Relaxed structures from a DFT study of SiH4 adsorbed on bare diamond(100), with symmetric dimers (2×1)

They can include metastable forms and reference structures, such as a clean host or a free molecule. Learned potentials proposed many of the starting structures, and made any amorphous part.

A slab (C128H20Si), relaxed in r2SCAN+rVV10 with the first 64 atoms held:
149
Lattice="10.0616 0 0 0 10.0616 0 0 0 24" pbc="T T F"
H 0.001 0.067 5
H 2.516 0.067 5
H 5.032 0.066 5
H 7.547 0.067 5
H 0.001 2.549 5.038
H 2.516 2.549 5.038
H 5.032 2.549 5.038
H 7.547 2.549 5.038
H 0 5.096 5.001
H 2.516 5.096 5.001
H 5.031 5.096 5.001
H 7.546 5.096 5.001
H 0 7.579 5.038
H 2.516 7.579 5.038
H 5.031 7.579 5.038
H 7.546 7.579 5.038
C 0.001 0.481 6.013
C 2.516 0.481 6.013
C 5.032 0.481 6.013
C 7.547 0.481 6.013
C 0.001 2.103 6.038
C 2.516 2.103 6.038
C 5.032 2.103 6.038
C 7.547 2.103 6.038
C 0.001 5.511 6.014
C 2.516 5.511 6.014
C 5.031 5.511 6.014
C 7.547 5.511 6.014
C 0 7.133 6.038
C 2.516 7.133 6.038
C 5.031 7.133 6.038
C 7.547 7.133 6.038
C 1.258 0.115 6.818
C 3.774 0.115 6.818
C 6.289 0.115 6.818
C 8.805 0.115 6.818
C 1.258 5.146 6.818
C 3.774 5.146 6.818
C 6.289 5.146 6.818
C 8.804 5.146 6.818
C 1.258 2.451 6.853
C 3.774 2.451 6.853
C 6.289 2.451 6.853
C 8.805 2.451 6.853
C 1.258 7.481 6.852
C 3.774 7.481 6.853
C 6.289 7.481 6.853
C 8.804 7.481 6.853
C 1.258 3.819 7.641
C 3.774 3.819 7.641
C 6.289 3.819 7.641
C 8.804 3.819 7.641
C 1.258 8.85 7.641
C 3.774 8.85 7.641
C 6.289 8.85 7.641
C 8.804 8.85 7.641
C 1.258 1.255 7.83
C 3.774 1.255 7.829
C 6.289 1.255 7.83
C 8.805 1.255 7.829
C 1.258 6.286 7.829
C 3.774 6.286 7.83
C 6.289 6.286 7.83
C 8.804 6.286 7.83
C 0 3.821 8.566
C 2.516 3.821 8.565
C 5.031 3.821 8.566
C 7.547 3.821 8.566
C 0 8.851 8.565
C 2.516 8.852 8.565
C 5.032 8.852 8.565
C 7.547 8.852 8.565
C 0 1.258 8.681
C 2.516 1.258 8.681
C 5.032 1.258 8.681
C 7.547 1.258 8.681
C 0 6.288 8.681
C 2.516 6.288 8.681
C 5.032 6.288 8.682
C 7.547 6.288 8.682
C 0 2.564 9.438
C 2.516 2.564 9.438
C 5.031 2.564 9.438
C 7.547 2.564 9.438
C 0 7.595 9.438
C 2.516 7.595 9.438
C 5.032 7.596 9.438
C 7.547 7.595 9.438
C 0 0.014 9.601
C 2.516 0.014 9.6
C 5.032 0.014 9.601
C 7.547 0.014 9.601
C 0.001 5.045 9.601
C 2.516 5.045 9.601
C 5.031 5.045 9.601
C 7.547 5.045 9.601
C 1.258 2.565 10.274
C 3.774 2.565 10.274
C 6.289 2.566 10.275
C 8.804 2.566 10.275
C 1.258 7.598 10.274
C 3.774 7.598 10.274
C 6.289 7.598 10.275
C 8.804 7.598 10.275
C 1.258 0.014 10.543
C 3.774 0.014 10.543
C 6.289 0.014 10.544
C 8.804 0.014 10.544
C 1.258 5.045 10.544
C 3.773 5.045 10.544
C 6.289 5.045 10.544
C 8.805 5.045 10.544
C 1.258 1.377 11.327
C 3.774 1.377 11.327
C 6.289 1.377 11.329
C 8.804 1.377 11.329
C 1.258 6.409 11.328
C 3.774 6.409 11.328
C 6.289 6.408 11.329
C 8.805 6.408 11.329
C 1.258 3.707 11.353
C 3.773 3.707 11.353
C 6.289 3.708 11.354
C 8.805 3.708 11.354
C 1.258 8.739 11.352
C 3.774 8.739 11.352
C 6.289 8.739 11.354
C 8.804 8.739 11.354
C 0.001 1.848 12.011
C 2.516 1.847 12.01
C 5.031 1.848 12.011
C 7.547 1.849 12.01
C 0.001 3.223 12.024
C 2.516 3.221 12.023
C 5.031 3.223 12.025
C 7.547 3.224 12.026
C 0.001 6.882 12.009
C 2.516 6.883 12.008
C 5.031 6.882 12.009
C 7.547 6.881 12.011
C 0.001 8.256 12.027
C 2.516 8.257 12.025
C 5.031 8.256 12.027
C 7.547 8.255 12.026
H 1.275 5.062 14.113
H 3.701 5.064 14.135
Si 2.48 5.16 14.973
H 2.472 6.462 15.68
H 2.472 4.045 15.949

A slab (C128H20Si), relaxed in r2SCAN+rVV10 with the first 64 atoms held:
149
Lattice="10.0616 0 0 0 10.0616 0 0 0 24" pbc="T T F"
H 0.001 0.067 5
H 2.516 0.067 5
H 5.032 0.066 5
H 7.547 0.067 5
H 0.001 2.549 5.038
H 2.516 2.549 5.038
H 5.032 2.549 5.038
H 7.547 2.549 5.038
H 0 5.096 5.001
H 2.516 5.096 5.001
H 5.031 5.096 5.001
H 7.546 5.096 5.001
H 0 7.579 5.038
H 2.516 7.579 5.038
H 5.031 7.579 5.038
H 7.546 7.579 5.038
C 0.001 0.481 6.013
C 2.516 0.481 6.013
C 5.032 0.481 6.013
C 7.547 0.481 6.013
C 0.001 2.103 6.038
C 2.516 2.103 6.038
C 5.032 2.103 6.038
C 7.547 2.103 6.038
C 0.001 5.511 6.014
C 2.516 5.511 6.014
C 5.031 5.511 6.014
C 7.547 5.511 6.014
C 0 7.133 6.038
C 2.516 7.133 6.038
C 5.031 7.133 6.038
C 7.547 7.133 6.038
C 1.258 0.115 6.818
C 3.774 0.115 6.818
C 6.289 0.115 6.818
C 8.805 0.115 6.818
C 1.258 5.146 6.818
C 3.774 5.146 6.818
C 6.289 5.146 6.818
C 8.804 5.146 6.818
C 1.258 2.451 6.853
C 3.774 2.451 6.853
C 6.289 2.451 6.853
C 8.805 2.451 6.853
C 1.258 7.481 6.852
C 3.774 7.481 6.853
C 6.289 7.481 6.853
C 8.804 7.481 6.853
C 1.258 3.819 7.641
C 3.774 3.819 7.641
C 6.289 3.819 7.641
C 8.804 3.819 7.641
C 1.258 8.85 7.641
C 3.774 8.85 7.641
C 6.289 8.85 7.641
C 8.804 8.85 7.641
C 1.258 1.255 7.83
C 3.774 1.255 7.829
C 6.289 1.255 7.83
C 8.805 1.255 7.829
C 1.258 6.286 7.829
C 3.774 6.286 7.83
C 6.289 6.286 7.83
C 8.804 6.286 7.83
C 0 3.821 8.565
C 2.516 3.821 8.565
C 5.031 3.821 8.565
C 7.547 3.821 8.565
C 0 8.851 8.565
C 2.516 8.852 8.565
C 5.031 8.852 8.566
C 7.547 8.852 8.565
C 0.001 1.258 8.682
C 2.516 1.258 8.681
C 5.031 1.258 8.681
C 7.547 1.258 8.681
C 0.001 6.288 8.681
C 2.516 6.288 8.681
C 5.031 6.288 8.681
C 7.547 6.288 8.681
C 0.001 2.565 9.438
C 2.516 2.564 9.438
C 5.031 2.565 9.438
C 7.547 2.565 9.438
C 0.001 7.595 9.438
C 2.516 7.595 9.438
C 5.031 7.595 9.438
C 7.547 7.595 9.438
C 0 0.014 9.601
C 2.516 0.014 9.601
C 5.031 0.014 9.601
C 7.547 0.014 9.601
C 0.001 5.045 9.601
C 2.516 5.045 9.601
C 5.031 5.045 9.601
C 7.547 5.045 9.6
C 1.258 2.567 10.275
C 3.774 2.567 10.275
C 6.289 2.567 10.274
C 8.804 2.567 10.274
C 1.258 7.597 10.275
C 3.774 7.597 10.275
C 6.289 7.596 10.275
C 8.804 7.596 10.274
C 1.258 0.014 10.544
C 3.774 0.014 10.544
C 6.289 0.014 10.544
C 8.804 0.014 10.544
C 1.258 5.045 10.544
C 3.773 5.045 10.544
C 6.289 5.045 10.543
C 8.805 5.045 10.543
C 1.258 1.378 11.329
C 3.774 1.378 11.329
C 6.289 1.378 11.329
C 8.804 1.378 11.329
C 1.258 6.408 11.329
C 3.774 6.408 11.329
C 6.289 6.408 11.327
C 8.805 6.408 11.327
C 1.258 3.708 11.353
C 3.773 3.708 11.354
C 6.289 3.709 11.352
C 8.805 3.709 11.352
C 1.258 8.739 11.354
C 3.774 8.739 11.354
C 6.289 8.738 11.353
C 8.804 8.738 11.353
C 2.516 1.85 12.011
C 0 1.851 12.009
C 5.032 1.851 12.009
C 7.547 1.852 12.008
C 0 3.225 12.027
C 2.516 3.224 12.026
C 5.032 3.225 12.026
C 7.547 3.227 12.026
C 0 6.879 12.011
C 2.516 6.88 12.01
C 5.032 6.879 12.011
C 7.547 6.878 12.01
C 0 8.254 12.024
C 2.516 8.255 12.026
C 5.032 8.253 12.024
C 7.547 8.253 12.024
H 6.325 0.029 14.108
H 8.752 0.034 14.113
Si 7.537 0.023 14.964
H 7.532 1.231 15.823
H 7.537 8.862 15.8

A slab (C128H20Si), relaxed in r2SCAN+rVV10 with the first 64 atoms held:
149
Lattice="10.0616 0 0 0 10.0616 0 0 0 24" pbc="T T F"
H 0.001 0.067 5
H 2.516 0.067 5
H 5.032 0.066 5
H 7.547 0.067 5
H 0.001 2.549 5.038
H 2.516 2.549 5.038
H 5.032 2.549 5.038
H 7.547 2.549 5.038
H 0 5.096 5.001
H 2.516 5.096 5.001
H 5.031 5.096 5.001
H 7.546 5.096 5.001
H 0 7.579 5.038
H 2.516 7.579 5.038
H 5.031 7.579 5.038
H 7.546 7.579 5.038
C 0.001 0.481 6.013
C 2.516 0.481 6.013
C 5.032 0.481 6.013
C 7.547 0.481 6.013
C 0.001 2.103 6.038
C 2.516 2.103 6.038
C 5.032 2.103 6.038
C 7.547 2.103 6.038
C 0.001 5.511 6.014
C 2.516 5.511 6.014
C 5.031 5.511 6.014
C 7.547 5.511 6.014
C 0 7.133 6.038
C 2.516 7.133 6.038
C 5.031 7.133 6.038
C 7.547 7.133 6.038
C 1.258 0.115 6.818
C 3.774 0.115 6.818
C 6.289 0.115 6.818
C 8.805 0.115 6.818
C 1.258 5.146 6.818
C 3.774 5.146 6.818
C 6.289 5.146 6.818
C 8.804 5.146 6.818
C 1.258 2.451 6.853
C 3.774 2.451 6.853
C 6.289 2.451 6.853
C 8.805 2.451 6.853
C 1.258 7.481 6.852
C 3.774 7.481 6.853
C 6.289 7.481 6.853
C 8.804 7.481 6.853
C 1.258 3.819 7.641
C 3.774 3.819 7.641
C 6.289 3.819 7.641
C 8.804 3.819 7.641
C 1.258 8.85 7.641
C 3.774 8.85 7.641
C 6.289 8.85 7.641
C 8.804 8.85 7.641
C 1.258 1.255 7.83
C 3.774 1.255 7.829
C 6.289 1.255 7.83
C 8.805 1.255 7.829
C 1.258 6.286 7.829
C 3.774 6.286 7.83
C 6.289 6.286 7.83
C 8.804 6.286 7.83
C 0 3.821 8.565
C 2.516 3.821 8.565
C 5.031 3.821 8.566
C 7.546 3.821 8.565
C 0 8.851 8.565
C 2.516 8.852 8.565
C 5.031 8.852 8.566
C 7.547 8.852 8.566
C 0.001 1.258 8.681
C 2.516 1.258 8.681
C 5.031 1.258 8.682
C 7.547 1.258 8.681
C 0 6.288 8.681
C 2.516 6.288 8.681
C 5.031 6.288 8.682
C 7.546 6.288 8.682
C 0.001 2.565 9.438
C 2.516 2.565 9.438
C 5.031 2.564 9.438
C 7.547 2.564 9.438
C 0.001 7.595 9.438
C 2.516 7.595 9.438
C 5.031 7.596 9.438
C 7.547 7.595 9.438
C 0.001 0.014 9.601
C 2.516 0.014 9.601
C 5.031 0.014 9.601
C 7.547 0.014 9.601
C 0.001 5.045 9.6
C 2.516 5.045 9.601
C 5.031 5.045 9.601
C 7.546 5.045 9.601
C 1.258 2.567 10.274
C 3.774 2.567 10.275
C 6.289 2.567 10.275
C 8.805 2.567 10.274
C 1.258 7.596 10.274
C 3.774 7.597 10.275
C 6.289 7.597 10.275
C 8.804 7.596 10.275
C 1.258 0.014 10.544
C 3.773 0.014 10.544
C 6.289 0.014 10.544
C 8.805 0.014 10.544
C 1.258 5.045 10.543
C 3.774 5.045 10.544
C 6.289 5.045 10.544
C 8.804 5.045 10.543
C 1.258 1.378 11.328
C 3.773 1.378 11.329
C 6.289 1.378 11.329
C 8.805 1.378 11.329
C 1.259 6.408 11.327
C 3.774 6.408 11.329
C 6.289 6.408 11.329
C 8.804 6.408 11.327
C 1.259 3.708 11.352
C 3.774 3.708 11.354
C 6.289 3.708 11.354
C 8.804 3.709 11.352
C 1.258 8.738 11.353
C 3.773 8.739 11.354
C 6.289 8.739 11.354
C 8.805 8.738 11.353
C 5.031 1.85 12.011
C 0.001 1.852 12.008
C 2.515 1.851 12.009
C 7.547 1.851 12.009
C 0.001 3.226 12.026
C 2.516 3.225 12.027
C 5.031 3.224 12.026
C 7.547 3.225 12.027
C 0.001 6.878 12.01
C 2.516 6.879 12.011
C 5.031 6.88 12.011
C 7.547 6.879 12.011
C 0.001 8.252 12.023
C 2.515 8.254 12.025
C 5.031 8.255 12.027
C 7.547 8.254 12.025
H 1.229 0.036 14.105
H 8.864 0.034 14.115
Si 0.019 0.082 14.963
H 0.021 1.341 15.744
H 0.024 8.975 15.874

A slab (C128H20Si), relaxed in r2SCAN+rVV10 with the first 64 atoms held:
149
Lattice="10.0616 0 0 0 10.0616 0 0 0 24" pbc="T T F"
H 0.001 0.067 5
H 2.516 0.067 5
H 5.032 0.066 5
H 7.547 0.067 5
H 0.001 2.549 5.038
H 2.516 2.549 5.038
H 5.032 2.549 5.038
H 7.547 2.549 5.038
H 0 5.096 5.001
H 2.516 5.096 5.001
H 5.031 5.096 5.001
H 7.546 5.096 5.001
H 0 7.579 5.038
H 2.516 7.579 5.038
H 5.031 7.579 5.038
H 7.546 7.579 5.038
C 0.001 0.481 6.013
C 2.516 0.481 6.013
C 5.032 0.481 6.013
C 7.547 0.481 6.013
C 0.001 2.103 6.038
C 2.516 2.103 6.038
C 5.032 2.103 6.038
C 7.547 2.103 6.038
C 0.001 5.511 6.014
C 2.516 5.511 6.014
C 5.031 5.511 6.014
C 7.547 5.511 6.014
C 0 7.133 6.038
C 2.516 7.133 6.038
C 5.031 7.133 6.038
C 7.547 7.133 6.038
C 1.258 0.115 6.818
C 3.774 0.115 6.818
C 6.289 0.115 6.818
C 8.805 0.115 6.818
C 1.258 5.146 6.818
C 3.774 5.146 6.818
C 6.289 5.146 6.818
C 8.804 5.146 6.818
C 1.258 2.451 6.853
C 3.774 2.451 6.853
C 6.289 2.451 6.853
C 8.805 2.451 6.853
C 1.258 7.481 6.852
C 3.774 7.481 6.853
C 6.289 7.481 6.853
C 8.804 7.481 6.853
C 1.258 3.819 7.641
C 3.774 3.819 7.641
C 6.289 3.819 7.641
C 8.804 3.819 7.641
C 1.258 8.85 7.641
C 3.774 8.85 7.641
C 6.289 8.85 7.641
C 8.804 8.85 7.641
C 1.258 1.255 7.83
C 3.774 1.255 7.829
C 6.289 1.255 7.83
C 8.805 1.255 7.829
C 1.258 6.286 7.829
C 3.774 6.286 7.83
C 6.289 6.286 7.83
C 8.804 6.286 7.83
C 0 3.821 8.565
C 2.516 3.821 8.565
C 5.031 3.821 8.566
C 7.547 3.821 8.565
C 0.001 8.851 8.565
C 2.516 8.852 8.565
C 5.031 8.852 8.565
C 7.547 8.852 8.565
C 0.001 1.258 8.681
C 2.516 1.258 8.681
C 5.031 1.258 8.681
C 7.547 1.257 8.681
C 0 6.288 8.681
C 2.516 6.288 8.681
C 5.031 6.288 8.682
C 7.547 6.288 8.682
C 0.001 2.564 9.438
C 2.516 2.565 9.438
C 5.031 2.564 9.438
C 7.547 2.564 9.438
C 0.001 7.595 9.438
C 2.516 7.595 9.438
C 5.031 7.596 9.438
C 7.547 7.596 9.438
C 0.001 0.014 9.601
C 2.516 0.014 9.601
C 5.031 0.014 9.601
C 7.547 0.014 9.6
C 0.001 5.045 9.601
C 2.516 5.045 9.601
C 5.031 5.045 9.601
C 7.547 5.045 9.601
C 1.258 2.566 10.275
C 3.774 2.566 10.275
C 6.289 2.565 10.274
C 8.804 2.566 10.274
C 1.258 7.598 10.275
C 3.773 7.598 10.275
C 6.289 7.598 10.275
C 8.804 7.598 10.274
C 1.258 0.014 10.544
C 3.773 0.014 10.544
C 6.289 0.014 10.543
C 8.805 0.014 10.543
C 1.258 5.045 10.544
C 3.774 5.045 10.544
C 6.289 5.045 10.544
C 8.804 5.045 10.544
C 1.258 1.377 11.329
C 3.774 1.377 11.329
C 6.289 1.377 11.327
C 8.805 1.377 11.327
C 1.258 6.408 11.329
C 3.774 6.408 11.329
C 6.289 6.409 11.329
C 8.804 6.409 11.328
C 1.258 3.708 11.354
C 3.774 3.708 11.354
C 6.289 3.707 11.353
C 8.804 3.707 11.353
C 1.258 8.739 11.354
C 3.773 8.739 11.354
C 6.289 8.74 11.352
C 8.805 8.739 11.352
C 0 1.848 12.011
C 2.516 1.849 12.01
C 5.032 1.848 12.011
C 7.547 1.847 12.011
C 0 3.223 12.025
C 2.516 3.224 12.026
C 5.032 3.223 12.025
C 7.547 3.221 12.023
C 0 6.882 12.009
C 2.516 6.881 12.011
C 5.032 6.882 12.009
C 7.547 6.883 12.008
C 0 8.256 12.027
C 2.516 8.255 12.026
C 5.032 8.256 12.027
C 7.547 8.257 12.026
H 6.355 5.059 14.118
H 8.783 5.06 14.104
Si 7.574 5.094 14.964
H 7.578 6.342 15.762
H 7.58 3.913 15.859

A slab (C128H20Si), relaxed in r2SCAN+rVV10 with the first 64 atoms held:
149
Lattice="10.0616 0 0 0 10.0616 0 0 0 24" pbc="T T F"
H 0.001 0.067 5
H 2.516 0.067 5
H 5.032 0.066 5
H 7.547 0.067 5
H 0.001 2.549 5.038
H 2.516 2.549 5.038
H 5.032 2.549 5.038
H 7.547 2.549 5.038
H 0 5.096 5.001
H 2.516 5.096 5.001
H 5.031 5.096 5.001
H 7.546 5.096 5.001
H 0 7.579 5.038
H 2.516 7.579 5.038
H 5.031 7.579 5.038
H 7.546 7.579 5.038
C 0.001 0.481 6.013
C 2.516 0.481 6.013
C 5.032 0.481 6.013
C 7.547 0.481 6.013
C 0.001 2.103 6.038
C 2.516 2.103 6.038
C 5.032 2.103 6.038
C 7.547 2.103 6.038
C 0.001 5.511 6.014
C 2.516 5.511 6.014
C 5.031 5.511 6.014
C 7.547 5.511 6.014
C 0 7.133 6.038
C 2.516 7.133 6.038
C 5.031 7.133 6.038
C 7.547 7.133 6.038
C 1.258 0.115 6.818
C 3.774 0.115 6.818
C 6.289 0.115 6.818
C 8.805 0.115 6.818
C 1.258 5.146 6.818
C 3.774 5.146 6.818
C 6.289 5.146 6.818
C 8.804 5.146 6.818
C 1.258 2.451 6.853
C 3.774 2.451 6.853
C 6.289 2.451 6.853
C 8.805 2.451 6.853
C 1.258 7.481 6.852
C 3.774 7.481 6.853
C 6.289 7.481 6.853
C 8.804 7.481 6.853
C 1.258 3.819 7.641
C 3.774 3.819 7.641
C 6.289 3.819 7.641
C 8.804 3.819 7.641
C 1.258 8.85 7.641
C 3.774 8.85 7.641
C 6.289 8.85 7.641
C 8.804 8.85 7.641
C 1.258 1.255 7.83
C 3.774 1.255 7.829
C 6.289 1.255 7.83
C 8.805 1.255 7.829
C 1.258 6.286 7.829
C 3.774 6.286 7.83
C 6.289 6.286 7.83
C 8.804 6.286 7.83
C 0.001 3.821 8.564
C 2.516 3.821 8.565
C 5.031 3.821 8.565
C 7.547 3.821 8.563
C 5.035 8.85 8.57
C 10.059 8.85 8.57
C 2.516 8.852 8.564
C 7.547 8.85 8.565
C 0.001 1.257 8.68
C 2.516 1.257 8.681
C 5.031 1.257 8.68
C 7.547 1.258 8.679
C 2.516 6.288 8.681
C 5.034 6.29 8.685
C 7.547 6.289 8.681
C 10.06 6.29 8.685
C 0.001 2.564 9.437
C 2.516 2.564 9.438
C 5.031 2.564 9.437
C 7.547 2.564 9.436
C 2.516 7.595 9.437
C 7.547 7.594 9.44
C 5.042 7.594 9.453
C 10.052 7.594 9.452
C 0 0.014 9.598
C 2.516 0.014 9.6
C 5.032 0.014 9.598
C 7.547 0.015 9.594
C 0 5.045 9.599
C 2.516 5.045 9.6
C 5.032 5.045 9.599
C 7.547 5.043 9.596
C 1.258 2.566 10.274
C 3.774 2.566 10.274
C 6.289 2.565 10.272
C 8.804 2.565 10.271
C 1.257 7.597 10.275
C 3.775 7.597 10.275
C 6.316 7.595 10.299
C 8.777 7.595 10.299
C 1.258 0.014 10.542
C 3.774 0.014 10.542
C 6.29 0.013 10.534
C 8.804 0.013 10.533
C 1.258 5.045 10.542
C 3.774 5.045 10.542
C 6.29 5.046 10.537
C 8.803 5.046 10.537
C 1.258 1.377 11.327
C 3.774 1.376 11.327
C 6.289 1.375 11.323
C 8.804 1.375 11.323
C 6.289 3.708 11.349
C 8.805 3.708 11.349
C 1.257 6.408 11.326
C 3.775 6.408 11.326
C 6.307 6.412 11.322
C 8.786 6.412 11.322
C 6.306 8.738 11.342
C 8.788 8.738 11.341
C 1.258 3.708 11.353
C 3.774 3.708 11.353
C 1.256 8.74 11.351
C 3.776 8.74 11.351
C 0 1.848 12.008
C 2.516 1.849 12.009
C 5.032 1.848 12.008
C 7.547 1.847 12.007
C -0.001 3.223 12.022
C 2.516 3.224 12.025
C 5.032 3.223 12.023
C 7.547 3.222 12.02
C 2.516 6.881 12.01
C 5.039 6.88 11.995
C 10.054 6.88 11.995
C 2.516 8.255 12.025
C 5.041 8.258 12.013
C 10.053 8.258 12.012
C 7.547 6.751 12.174
C 7.547 8.382 12.159
H 7.547 8.827 13.154
Si 7.546 5.988 13.926
H 6.327 5.16 14.095
H 8.759 5.151 14.095
H 7.55 7.068 14.942
